Relaxed structures from a DFT study of Li on Zn's site next to Mg on Zn's site in InGaZnO4 (P2/m); Ga and Zn ordered in rows

They can include metastable forms, forms that only their symmetry keeps from distorting, and reference structures, such as a clean host or a free molecule. Many lattices were held, and may come from another functional. Learned potentials proposed many of the starting structures, and made any amorphous part.

A supercell with the defect (24 Ga, 24 In, 1 Li, 1 Mg, 96 O and 22 Zn atoms, charge -1), relaxed in r2SCAN:
168
Lattice="-6.6269 -7.6318 8.5523 -6.6422 7.5823 -8.6074 -3.3892 -9.5682 -8.6349" pbc="T T T"
O -9.969 -1.951 -14.854
O -13.355 -5.814 -12.832
O -6.702 -5.784 -12.805
O -11.669 -2.932 -12.768
O -8.33 -2.936 -12.825
O -10.002 -0.039 -12.823
O -9.996 -5.787 -12.707
O -8.309 2.822 -12.672
In -10.011 -1.974 -11.779
In -11.678 -4.832 -11.734
In -8.356 -4.823 -11.699
In -6.695 -1.967 -11.687
In -8.344 0.892 -11.685
O -11.701 -6.746 -10.698
O -6.715 -3.88 -10.662
O -8.378 -1.034 -10.688
O -8.362 -6.73 -10.562
O -10.016 -3.867 -10.589
Zn -11.683 -6.735 -8.718
Zn -5.017 -6.747 -8.666
Ga -10.017 -3.877 -8.65
Zn -6.69 -3.867 -8.682
Zn -8.347 -1.012 -8.713
Ga -13.371 -9.616 -8.631
Ga -6.702 -9.6 -8.605
Ga -8.366 -6.736 -8.622
Ga -5.033 -1.005 -8.593
Ga -6.684 1.855 -8.59
O -13.379 -7.725 -8.445
O -6.756 -7.709 -8.411
O -8.407 -4.847 -8.426
O -10.049 -1.998 -8.419
O -6.716 3.738 -8.381
O -9.976 -7.658 -8.324
O -11.618 -4.8 -8.326
O -4.989 -4.788 -8.288
O -6.643 -1.926 -8.292
O -8.285 0.916 -8.295
O -13.351 -9.61 -6.473
O -14.999 -6.757 -6.475
O -8.391 -6.735 -6.467
O -10.033 -3.884 -6.46
O -11.683 -1.036 -6.47
O -9.965 -9.55 -6.365
O -6.751 -9.595 -6.425
O -11.6 -6.691 -6.368
O -3.399 -3.862 -6.434
O -13.251 -3.844 -6.373
O -5.046 -1.016 -6.438
O -6.696 1.831 -6.441
O -8.348 4.684 -6.399
Ga -14.984 -10.535 -6.26
O -4.981 -6.674 -6.326
O -6.624 -3.821 -6.341
O -8.274 -0.973 -6.332
O -9.922 1.875 -6.346
O -4.933 4.756 -6.303
Ga -8.348 -10.521 -6.167
Mg -5.022 -10.511 -6.181
Ga -9.992 -7.666 -6.167
Ga -3.346 -7.661 -6.204
Ga -11.636 -4.809 -6.168
Zn -11.67 -10.547 -6.1
Zn -13.308 -7.681 -6.102
Zn -6.687 -7.663 -6.08
Zn -8.334 -4.804 -6.072
Ga -5.006 -4.795 -6.14
Zn -9.986 -1.953 -6.062
Ga -6.657 -1.937 -6.139
Ga -8.304 0.911 -6.139
Zn -6.642 3.771 -6.057
Zn -3.339 -1.929 -6.032
Zn -4.991 0.92 -6.044
O -8.365 -10.54 -4.222
O -9.995 -7.674 -4.223
O -11.644 -4.819 -4.222
O -5.009 -4.783 -4.195
O -13.291 -1.973 -4.224
O -6.656 -1.939 -4.195
O -8.303 0.914 -4.197
O -9.997 -13.405 -4.107
O -11.635 -10.538 -4.118
O -13.281 -7.67 -4.119
O -6.663 -7.639 -4.095
O -8.306 -4.791 -4.09
O -9.967 -1.932 -4.081
O -3.306 -1.906 -4.055
O -11.595 0.916 -4.085
O -4.965 0.937 -4.065
In -11.667 -12.455 -3.11
In -8.355 -12.443 -3.097
In -10 -9.584 -3.096
In -6.676 -9.574 -3.123
In -11.648 -6.724 -3.098
In -8.33 -6.714 -3.083
In -5.007 -6.701 -3.088
In -13.297 -3.867 -3.095
In -9.982 -3.855 -3.084
In -6.66 -3.845 -3.07
In -3.34 -3.828 -3.053
In -8.313 -0.99 -3.073
In -4.987 -0.978 -3.052
In -9.958 1.861 -3.064
In -6.64 1.876 -3.058
In -11.644 -0.994 -3.042
In -1.656 -0.958 -3.012
In -3.32 1.884 -3.041
O -11.704 -14.363 -2.097
O -6.704 -11.485 -2.097
O -8.35 -8.639 -2.087
O -10.005 -5.778 -2.08
O -3.37 -5.748 -2.055
O -11.653 -2.934 -2.072
O -6.667 -0.043 -2.054
O -8.351 -14.336 -1.969
O -10.005 -11.489 -1.974
O -11.655 -8.635 -1.981
O -5.009 -8.618 -1.981
O -13.305 -5.778 -1.979
O -6.662 -5.752 -1.955
O -8.313 -2.897 -1.951
O -5.018 -2.896 -2.047
O -1.683 -2.873 -1.912
O -9.95 -0.041 -1.944
O -3.331 -0.019 -1.915
Zn -6.685 -11.469 -0.117
Zn -8.33 -8.618 -0.104
Zn -9.984 -5.754 -0.096
Zn -3.347 -5.736 -0.072
Zn -11.64 -2.867 -0.091
Zn -4.992 -2.883 -0.061
Zn -6.645 -0.028 -0.068
Ga -8.372 -14.356 -0.025
Ga -10.01 -11.494 -0.032
Ga -5.02 -8.615 -0.039
Ga -6.67 -5.758 -0.012
Ga -8.322 -2.898 -0.006
Ga -1.685 -2.851 0.033
O -8.388 -12.455 0.164
O -10.042 -9.605 0.16
O -11.692 -6.752 0.159
O -5.055 -6.733 0.174
O -6.704 -3.873 0.187
O -8.348 -1.016 0.194
O -9.956 -15.27 0.295
O -6.623 -9.536 0.278
O -8.278 -6.682 0.28
O -9.928 -3.821 0.288
O -3.288 -3.805 0.324
O -11.566 -0.961 0.321
O -1.73 -0.997 0.302
O -4.939 -0.945 0.323
O -6.685 -5.77 2.133
O -8.331 -2.917 2.147
O -8.258 -8.576 2.231
O -9.911 -5.723 2.231
O -4.928 -2.845 2.27
Ga -6.641 -9.543 2.446
Ga -8.294 -6.691 2.446
Ga -9.946 -3.834 2.439
Zn -8.318 -12.413 2.505
Ga -3.307 -3.819 2.468
Zn -4.987 -6.693 2.552
Zn -6.633 -3.839 2.552
O -8.304 -6.69 4.381
In -6.632 -5.755 5.568
O -6.662 -7.655 6.541
Li -6.623 -7.63 8.487
